Relaxed structures from a DFT study of one Cr atom on free-standing monolayer 1H-MoS2 with two neighbouring empty S columns

They can include metastable forms and reference structures, such as a clean host or a free molecule. Learned potentials proposed many of the starting structures, and made any amorphous part.

A slab (CrMo27S50, net moment 2 μB), relaxed in r2SCAN+rVV10:
78
Lattice="14.2758 8.2421 0 -14.2758 8.2421 0 0 0 17" pbc="T T F"
S -2.352 4.13 6.94
S 0.699 4.099 6.918
S -10.377 6.799 6.919
S 12.01 6.935 6.86
S 2.399 12.384 6.94
S 1.807 1.044 6.955
S 3.881 4.005 7.008
S -5.536 4.127 6.972
S 7.132 4.119 6.993
S 2.373 6.827 6.984
S 5.566 6.826 6.99
S -7.178 6.884 6.984
S -3.98 6.902 6.977
S -0.811 6.919 6.968
S 8.809 6.899 6.989
S -8.868 9.602 7.008
S 0.806 9.628 6.972
S 3.987 9.588 6.977
S 7.196 9.594 6.972
S -5.582 9.651 6.99
S -2.37 9.679 6.972
S 10.466 9.673 6.98
S 5.585 12.324 6.968
S -3.897 12.422 6.989
S -0.667 12.47 6.98
Mo 13.994 8.081 7.514
Mo 3.759 2.171 8.53
Mo -2.177 2.393 8.508
Mo 0.467 2.415 8.526
Mo -7.132 5.033 8.527
Mo 2.317 4.971 8.533
Mo 5.515 4.985 8.538
Mo -3.958 5.054 8.523
Mo -0.821 5.079 8.523
Mo 8.767 5.062 8.532
Mo -11.952 7.44 8.525
Mo -8.813 7.765 8.533
Mo -5.577 7.808 8.532
Mo -2.388 7.837 8.527
Mo 0.792 7.792 8.527
Mo 3.973 7.752 8.532
Mo 7.187 7.769 8.531
Mo 10.457 7.848 8.509
Mo -7.202 10.527 8.538
Mo 2.397 10.531 8.523
Mo 5.593 10.499 8.527
Mo 8.789 10.541 8.521
Mo -3.954 10.583 8.531
Mo -0.753 10.584 8.521
Mo 3.987 13.235 8.523
Mo -2.251 13.374 8.509
Mo 0.983 13.404 8.508
Cr 14.018 8.094 9.491
S 10.479 9.672 10.046
S -0.661 12.481 10.046
S 1.708 0.987 10.113
S 3.875 4.001 10.063
S -5.531 4.124 10.076
S -2.35 4.118 10.097
S 0.687 4.096 10.14
S 7.138 4.122 10.08
S -10.386 6.79 10.14
S 2.368 6.831 10.078
S 5.568 6.832 10.079
S -7.177 6.879 10.078
S -3.976 6.896 10.078
S -0.811 6.916 10.083
S 8.832 6.909 10.061
S 12.116 6.996 10.101
S -8.874 9.599 10.063
S -5.576 9.649 10.079
S 0.805 9.634 10.076
S 3.983 9.594 10.078
S 7.202 9.599 10.081
S -2.362 9.68 10.081
S 5.583 12.325 10.083
S -3.877 12.437 10.061
S 2.39 12.391 10.098

A slab (CrMo27S50, net moment 2 μB), relaxed in r2SCAN+rVV10:
78
Lattice="14.2758 8.2421 0 -14.2758 8.2421 0 0 0 17" pbc="T T F"
Cr -0.759 0.878 6.669
S 2.096 1.252 7.105
S 0.727 4.027 7.149
S -5.547 4.113 7.148
S 3.916 4.077 7.141
S 7.141 4.13 7.141
S 2.361 6.843 7.15
S -10.467 6.88 7.128
S -7.184 6.872 7.135
S -3.972 6.859 7.15
S 5.558 6.865 7.145
S -8.804 9.613 7.134
S -5.565 9.625 7.144
S 7.174 9.618 7.145
S 5.515 12.372 7.145
S -2.345 4.046 7.163
S -0.805 6.861 7.156
S 8.814 6.898 7.163
S -2.368 9.641 7.155
S 0.788 9.624 7.16
S 3.949 9.627 7.15
S 10.486 9.619 7.16
S -3.911 12.407 7.161
S 2.287 12.443 7.165
S -0.727 12.456 7.173
S -2.077 15.24 7.191
Mo 0.589 2.216 8.702
Mo 3.846 2.232 8.675
Mo -2.218 2.257 8.73
Mo -7.16 5.038 8.689
Mo -3.961 5.017 8.705
Mo -0.802 5.01 8.709
Mo 2.344 4.989 8.696
Mo 5.529 5.016 8.686
Mo 8.753 5.054 8.698
Mo -12.121 7.684 8.673
Mo -8.806 7.787 8.676
Mo -5.579 7.783 8.691
Mo -2.389 7.792 8.705
Mo 0.784 7.778 8.707
Mo 3.957 7.777 8.696
Mo 7.173 7.785 8.693
Mo 10.439 7.819 8.722
Mo -7.18 10.529 8.683
Mo 5.554 10.534 8.694
Mo 8.779 10.527 8.698
Mo -3.963 10.553 8.7
Mo -0.777 10.561 8.717
Mo 2.357 10.555 8.71
Mo -2.306 13.333 8.73
Mo 3.9 13.305 8.694
Mo 0.774 13.436 8.743
Mo -0.565 15.884 8.859
S -5.558 4.115 10.245
S 3.922 4.059 10.23
S 7.13 4.121 10.236
S -10.47 6.898 10.223
S -7.197 6.878 10.234
S 5.559 6.857 10.238
S 8.786 6.892 10.244
S -12.145 9.466 10.238
S -8.811 9.608 10.222
S -5.581 9.624 10.238
S 7.169 9.618 10.243
S 5.52 12.376 10.239
S 0.735 4.02 10.257
S -2.348 4.062 10.272
S 2.37 6.836 10.25
S -3.985 6.865 10.251
S -0.805 6.862 10.259
S -2.383 9.636 10.26
S 0.792 9.617 10.264
S 3.962 9.621 10.25
S 10.437 9.629 10.268
S -3.937 12.389 10.253
S -0.735 12.441 10.284
S 2.319 12.441 10.27
S -2.223 15.181 10.331

A slab (CrMo27S50, net moment 2 μB), relaxed in r2SCAN+rVV10:
78
Lattice="14.2758 8.2421 0 -14.2758 8.2421 0 0 0 17" pbc="T T F"
S 0.736 4.023 6.743
S -2.347 4.065 6.728
S 2.372 6.838 6.75
S -3.984 6.867 6.749
S -0.804 6.865 6.741
S -2.381 9.638 6.741
S 0.794 9.619 6.736
S 10.438 9.631 6.733
S -3.936 12.391 6.747
S -0.734 12.443 6.716
S 2.321 12.443 6.73
S -2.222 15.183 6.669
S -5.557 4.117 6.755
S 3.924 4.061 6.77
S 7.131 4.123 6.765
S -10.469 6.901 6.778
S -7.195 6.88 6.767
S 5.56 6.859 6.763
S 8.788 6.895 6.756
S -12.143 9.469 6.762
S -8.809 9.61 6.779
S -5.579 9.626 6.762
S 3.964 9.623 6.75
S 7.171 9.62 6.758
S 5.521 12.378 6.762
Mo -0.563 15.886 8.14
Mo 0.59 2.218 8.298
Mo 3.848 2.235 8.325
Mo -2.217 2.26 8.27
Mo -7.159 5.04 8.312
Mo -3.96 5.02 8.296
Mo -0.801 5.012 8.292
Mo 2.345 4.991 8.305
Mo 5.531 5.018 8.314
Mo 8.754 5.056 8.302
Mo -12.12 7.687 8.327
Mo -8.804 7.789 8.325
Mo -5.578 7.785 8.31
Mo -2.387 7.794 8.295
Mo 0.786 7.78 8.293
Mo 3.958 7.78 8.304
Mo 7.175 7.787 8.307
Mo 10.44 7.821 8.278
Mo -7.178 10.532 8.317
Mo 5.556 10.536 8.307
Mo 8.781 10.53 8.302
Mo -3.962 10.556 8.301
Mo -0.776 10.563 8.284
Mo 2.358 10.557 8.29
Mo -2.304 13.335 8.27
Mo 3.901 13.308 8.307
Mo 0.775 13.438 8.257
S -2.344 4.049 9.837
S -0.803 6.864 9.844
S 8.816 6.901 9.837
S -2.367 9.643 9.845
S 0.789 9.626 9.84
S 10.488 9.621 9.841
S -3.909 12.41 9.839
S 2.288 12.445 9.835
S -0.726 12.459 9.827
S -2.074 15.242 9.809
S 2.098 1.254 9.895
S 0.728 4.029 9.851
S -5.546 4.115 9.853
S 3.917 4.08 9.859
S 7.142 4.132 9.859
S 2.362 6.844 9.851
S -10.465 6.882 9.873
S -7.183 6.875 9.865
S -3.971 6.862 9.851
S 5.559 6.867 9.855
S -8.803 9.615 9.867
S -5.564 9.628 9.857
S 3.95 9.629 9.85
S 7.175 9.62 9.856
S 5.516 12.374 9.856
Cr -0.76 0.882 10.331

A slab (CrMo27S50, net moment 2 μB), relaxed in r2SCAN+rVV10:
78
Lattice="14.2758 8.2421 0 -14.2758 8.2421 0 0 0 17" pbc="T T F"
Cr -1.359 0.916 6.668
S 0.972 0.632 6.959
S -2.107 15.1 7.019
S 10.522 9.672 7.117
S 0.751 3.997 7.189
S 3.943 4.058 7.223
S 7.169 4.142 7.188
S -5.546 4.162 7.176
S -2.359 4.161 7.181
S 2.395 6.808 7.198
S -10.474 6.937 7.181
S -7.199 6.915 7.198
S -3.981 6.901 7.187
S -0.783 6.889 7.181
S 5.597 6.867 7.174
S 8.857 6.908 7.16
S -8.813 9.644 7.228
S -5.559 9.644 7.193
S -2.363 9.632 7.181
S 0.82 9.6 7.18
S 3.979 9.608 7.166
S 7.191 9.633 7.151
S -3.901 12.382 7.174
S -0.717 12.376 7.16
S 2.333 12.416 7.163
S 5.531 12.389 7.169
Mo -0.388 15.692 8.56
Mo 0.383 2.253 8.721
Mo 5.572 5.042 8.735
Mo -7.159 5.057 8.725
Mo -3.969 5.074 8.742
Mo -0.787 5.058 8.734
Mo -12.112 7.624 8.743
Mo -5.574 7.814 8.743
Mo -2.377 7.806 8.741
Mo 0.813 7.774 8.74
Mo 3.995 7.773 8.727
Mo 7.225 7.804 8.702
Mo 10.523 7.836 8.671
Mo -0.76 10.53 8.735
Mo 2.393 10.536 8.726
Mo 5.575 10.536 8.707
Mo -7.15 10.552 8.743
Mo -3.942 10.561 8.737
Mo 8.793 10.551 8.692
Mo -5.474 13.314 8.716
Mo -2.274 13.311 8.707
Mo 0.775 13.34 8.722
Mo 3.913 13.306 8.716
Mo 3.914 2.29 8.818
Mo -2.25 2.404 8.761
Mo 2.374 4.966 8.76
Mo -8.814 7.825 8.754
S 2.102 1.281 10.139
S 8.889 6.936 10.225
S 7.207 9.636 10.248
S -2.028 15.245 10.212
S 0.708 4.02 10.311
S -5.553 4.119 10.267
S 3.973 4.115 10.327
S -2.346 4.161 10.332
S 7.186 4.163 10.278
S 2.401 6.834 10.288
S -10.454 6.868 10.305
S -7.191 6.89 10.283
S -3.98 6.9 10.299
S -0.782 6.888 10.295
S 5.621 6.889 10.269
S -8.766 9.648 10.325
S -2.361 9.64 10.297
S 0.827 9.612 10.286
S 3.995 9.618 10.272
S 10.462 9.637 10.251
S -5.551 9.651 10.294
S -3.886 12.421 10.276
S -0.726 12.404 10.293
S 2.347 12.407 10.283
S 5.528 12.373 10.263

A slab (CrMo27S50, net moment 2 μB), relaxed in r2SCAN+rVV10:
78
Lattice="14.2758 8.2421 0 -14.2758 8.2421 0 0 0 17" pbc="T T F"
S -2.337 4.044 6.729
S -5.546 4.135 6.734
S -10.425 6.884 6.744
S -7.167 6.892 6.748
S -3.958 6.877 6.748
S 8.766 6.895 6.745
S 12.042 6.984 6.669
S 3.958 9.615 6.746
S 7.159 9.618 6.738
S 10.412 9.642 6.715
S 2.35 12.434 6.724
S 5.545 12.371 6.739
S -0.715 12.48 6.729
S 2.129 1.247 6.762
S 0.744 3.982 6.776
S 3.92 4.065 6.776
S 7.138 4.129 6.762
S -0.794 6.849 6.76
S 2.363 6.827 6.763
S 5.549 6.854 6.759
S -8.795 9.623 6.768
S -5.554 9.642 6.76
S 0.789 9.628 6.752
S -2.357 9.656 6.755
S -3.909 12.42 6.754
Mo 13.479 8.066 8.144
Mo -2.248 2.209 8.257
Mo 0.599 2.16 8.326
Mo 3.861 2.23 8.323
Mo -7.143 5.047 8.291
Mo -3.952 5.02 8.288
Mo -0.799 4.981 8.305
Mo 2.346 4.98 8.322
Mo 5.534 5.017 8.314
Mo 8.758 5.068 8.3
Mo -12.06 7.659 8.3
Mo -8.779 7.792 8.303
Mo -5.557 7.795 8.302
Mo -2.372 7.8 8.304
Mo 0.787 7.779 8.309
Mo 3.955 7.776 8.306
Mo 7.162 7.79 8.298
Mo 10.398 7.835 8.269
Mo -7.163 10.537 8.311
Mo 5.559 10.535 8.292
Mo 8.762 10.545 8.282
Mo -3.943 10.577 8.305
Mo -0.765 10.596 8.299
Mo 2.37 10.559 8.292
Mo 3.941 13.299 8.29
Mo -2.281 13.388 8.276
Mo 0.851 13.447 8.266
S -2.352 4.016 9.834
S -5.543 4.127 9.838
S -7.165 6.88 9.849
S -3.96 6.863 9.848
S 8.793 6.908 9.837
S 12.162 7.08 9.81
S 0.793 9.638 9.849
S 3.959 9.629 9.848
S 7.169 9.628 9.842
S 10.428 9.641 9.825
S -3.89 12.441 9.835
S 2.336 12.444 9.834
S 5.544 12.371 9.842
S -0.697 12.529 9.838
S 0.73 3.995 9.871
S 3.928 4.068 9.864
S 7.151 4.134 9.857
S -0.799 6.847 9.854
S 2.365 6.841 9.862
S -10.421 6.872 9.851
S 5.558 6.866 9.854
S -12.136 9.45 9.893
S -8.782 9.61 9.857
S -5.547 9.638 9.852
S -2.355 9.66 9.853
Cr 0.379 15.371 10.331

A slab (CrMo27S50), relaxed in r2SCAN+rVV10:
78
Lattice="14.2758 8.2421 0 -14.2758 8.2421 0 0 0 17" pbc="T T F"
S -12.441 9.287 6.813
S -2.365 9.667 6.945
S -0.722 12.505 6.923
S 0.703 4.005 6.952
S 3.906 4.049 6.956
S -5.558 4.144 6.997
S -2.372 4.066 6.982
S 7.143 4.141 6.954
S 2.355 6.832 6.953
S -10.385 6.893 7.025
S -7.175 6.894 6.999
S -3.978 6.881 6.973
S -0.811 6.869 6.958
S 5.546 6.87 6.961
S 8.774 6.933 6.989
S 12.086 7.111 7.03
S -8.802 9.598 6.985
S -5.563 9.647 6.962
S 0.799 9.638 6.959
S 3.963 9.621 6.973
S 7.158 9.637 6.987
S 10.393 9.677 7.021
S 2.388 12.408 6.954
S 5.553 12.375 6.997
S -3.908 12.455 6.962
Mo 0.314 15.523 7.162
Mo 0.52 2.217 8.496
Mo 3.846 2.224 8.508
Mo -0.817 5.019 8.518
Mo 2.329 4.971 8.497
Mo 5.522 5.018 8.494
Mo -3.968 5.05 8.542
Mo 8.747 5.084 8.512
Mo -5.561 7.815 8.527
Mo -2.382 7.82 8.508
Mo 0.779 7.785 8.504
Mo 3.944 7.768 8.511
Mo 7.141 7.795 8.528
Mo -7.172 10.55 8.506
Mo 5.553 10.53 8.538
Mo -3.95 10.59 8.496
Mo -0.77 10.599 8.493
Mo 2.376 10.551 8.526
Mo -2.285 13.391 8.506
Mo 0.891 13.385 8.477
Mo -2.276 2.301 8.578
Mo -7.144 5.059 8.553
Mo -11.961 7.669 8.599
Mo -8.769 7.8 8.569
Mo 10.35 7.86 8.585
Mo 8.736 10.564 8.557
Mo 3.955 13.285 8.554
Cr 13.196 8.188 8.772
S 2.131 1.305 10.033
S 3.914 4.061 10.036
S 7.13 4.142 10.05
S -2.363 9.678 10.048
S -3.903 12.431 10.038
S -0.701 12.487 10.043
S 0.712 4.01 10.059
S -2.355 4.1 10.114
S -5.551 4.152 10.106
S 2.348 6.823 10.051
S 5.53 6.846 10.059
S -7.145 6.904 10.102
S -3.96 6.907 10.079
S -0.805 6.882 10.06
S 8.73 6.896 10.091
S 0.779 9.637 10.055
S 3.948 9.603 10.077
S 7.14 9.617 10.098
S -8.808 9.656 10.07
S -5.554 9.671 10.056
S 10.379 9.678 10.131
S 2.377 12.413 10.11
S 5.552 12.36 10.1
S -10.358 6.827 10.171
S 11.956 6.947 10.187

A slab (CrMo27S50, net moment 4 μB), relaxed in r2SCAN+rVV10:
78
Lattice="14.2758 8.2421 0 -14.2758 8.2421 0 0 0 17" pbc="T T F"
S 0.742 4.024 6.743
S -2.341 4.064 6.728
S 2.377 6.839 6.75
S -3.978 6.867 6.749
S -0.798 6.865 6.741
S -2.376 9.638 6.741
S 0.799 9.619 6.736
S 10.444 9.631 6.733
S -3.93 12.391 6.748
S -0.729 12.443 6.716
S 2.326 12.443 6.73
S -2.217 15.183 6.669
S -5.551 4.117 6.755
S 3.929 4.061 6.77
S 7.137 4.123 6.765
S -10.463 6.901 6.778
S -7.19 6.88 6.766
S 5.565 6.859 6.763
S 8.793 6.895 6.756
S -12.138 9.469 6.762
S -8.804 9.61 6.779
S -5.574 9.626 6.762
S 3.969 9.624 6.75
S 7.176 9.62 6.758
S 5.527 12.378 6.762
Mo -0.558 15.887 8.14
Mo 0.596 2.219 8.297
Mo 3.853 2.235 8.325
Mo -2.211 2.259 8.271
Mo -7.153 5.04 8.311
Mo -3.954 5.019 8.296
Mo -0.796 5.012 8.292
Mo 2.351 4.992 8.305
Mo 5.536 5.018 8.314
Mo 8.759 5.056 8.303
Mo -12.115 7.687 8.327
Mo -8.799 7.79 8.325
Mo -5.572 7.785 8.309
Mo -2.382 7.795 8.295
Mo 0.791 7.78 8.293
Mo 3.964 7.78 8.304
Mo 7.18 7.787 8.307
Mo 10.445 7.821 8.279
Mo -7.173 10.532 8.317
Mo 5.561 10.536 8.307
Mo 8.786 10.53 8.302
Mo -3.957 10.556 8.301
Mo -0.77 10.564 8.284
Mo 2.363 10.557 8.29
Mo -2.299 13.335 8.27
Mo 3.906 13.308 8.307
Mo 0.781 13.438 8.257
S -2.337 4.048 9.838
S -0.798 6.864 9.844
S 8.821 6.901 9.837
S -2.361 9.643 9.845
S 0.795 9.626 9.84
S 10.493 9.621 9.841
S -3.904 12.409 9.839
S 2.294 12.445 9.835
S -0.72 12.459 9.827
S -2.07 15.243 9.809
S 2.102 1.254 9.895
S 0.734 4.029 9.851
S -5.54 4.115 9.852
S 3.922 4.08 9.859
S 7.148 4.132 9.859
S 2.368 6.845 9.851
S -10.46 6.882 9.872
S -7.177 6.875 9.865
S -3.965 6.861 9.851
S 5.564 6.867 9.855
S -8.798 9.615 9.867
S -5.559 9.628 9.857
S 3.955 9.63 9.85
S 7.18 9.62 9.855
S 5.522 12.374 9.856
Cr -0.744 0.877 10.331
